Relaxed crystal structures

ScSbSe3 (R3m), relaxed in r2SCAN:
{"group": "R3m", "cell": {"a": 3.958, "c": 29.153}, "sites": [["Sc", "3a", 0, 0, 0.6061], ["Sb", "3a", 0, 0, 0.4004], ["Se", "3a", 0, 0, -0.0024], ["Se", "3a", 0, 0, 0.7865], ["Se", "3a", 0, 0, 0.2277]]}

BiScS3 (R3m), relaxed in r2SCAN:
{"group": "R3m", "cell": {"a": 3.87, "c": 28.304}, "sites": [["Sc", "3a", 0, 0, 0.6102], ["Bi", "3a", 0, 0, 0.405], ["S", "3a", 0, 0, 0.0008], ["S", "3a", 0, 0, 0.7909], ["S", "3a", 0, 0, 0.2362]]}

Sc2GeSe4 (R-3m), relaxed in r2SCAN:
{"group": "R-3m", "cell": {"a": 3.909, "c": 38.793}, "sites": [["Ge", "3a", 0, 0, 0], ["Sc", "6c", 0, 0, 0.4223], ["Se", "6c", 0, 0, 0.2905], ["Se", "6c", 0, 0, 0.1226]]}

BiScS3 (P21/m), relaxed in r2SCAN:
{"group": "P2_1/m", "cell": {"a": 6.388, "b": 3.839, "c": 11.12, "beta": 107.11}, "sites": [["Bi", "2e", 0.1191, 0.25, 0.1654], ["Sc", "2e", 0.2593, 0.25, 0.5155], ["S", "2e", 0.5048, 0.25, 0.3619], ["S", "2e", 0.7282, 0.25, 0.9463], ["S", "2e", 0.9647, 0.25, 0.6268]]}

BiScS3 (P21/m), relaxed in r2SCAN:
{"group": "P2_1/m", "cell": {"a": 6.883, "b": 3.841, "c": 9.401, "beta": 90.23}, "sites": [["Sc", "2e", 0.0697, 0.25, 0.1773], ["Bi", "2e", 0.4225, 0.25, 0.8033], ["S", "2e", 0.0787, 0.25, 0.6802], ["S", "2e", 0.3894, 0.25, 0.3321], ["S", "2e", 0.7853, 0.25, 0.9903]]}

ScAsS3 (P21/m), relaxed in r2SCAN:
{"group": "P2_1/m", "cell": {"a": 6.515, "b": 3.63, "c": 9.414, "beta": 90.15}, "sites": [["Sc", "2e", 0.0732, 0.25, 0.1648], ["As", "2e", 0.4092, 0.25, 0.7957], ["S", "2e", 0.1005, 0.25, 0.6795], ["S", "2e", 0.4204, 0.25, 0.3249], ["S", "2e", 0.7703, 0.25, 0.9926]]}

BiScS3 (Pnma), relaxed in r2SCAN:
{"group": "Pnma", "cell": {"a": 9.412, "b": 3.845, "c": 13.108}, "sites": [["Sc", "4c", 0.1578, 0.25, 0.0372], ["Bi", "4c", 0.029, 0.25, 0.6575], ["S", "4c", 0.1653, 0.25, 0.4771], ["S", "4c", 0.2954, 0.25, 0.2102], ["S", "4c", 0.489, 0.25, 0.6123]]}

BiScS3 (Pnma), relaxed in r2SCAN:
{"group": "Pnma", "cell": {"a": 7.138, "b": 9.642, "c": 6.548}, "sites": [["Sc", "4b", 0, 0, 0.5], ["Bi", "4c", 0.052, 0.25, 0.9817], ["S", "4c", 0.4546, 0.25, 0.1313], ["S", "8d", 0.3143, 0.0607, 0.6747]]}
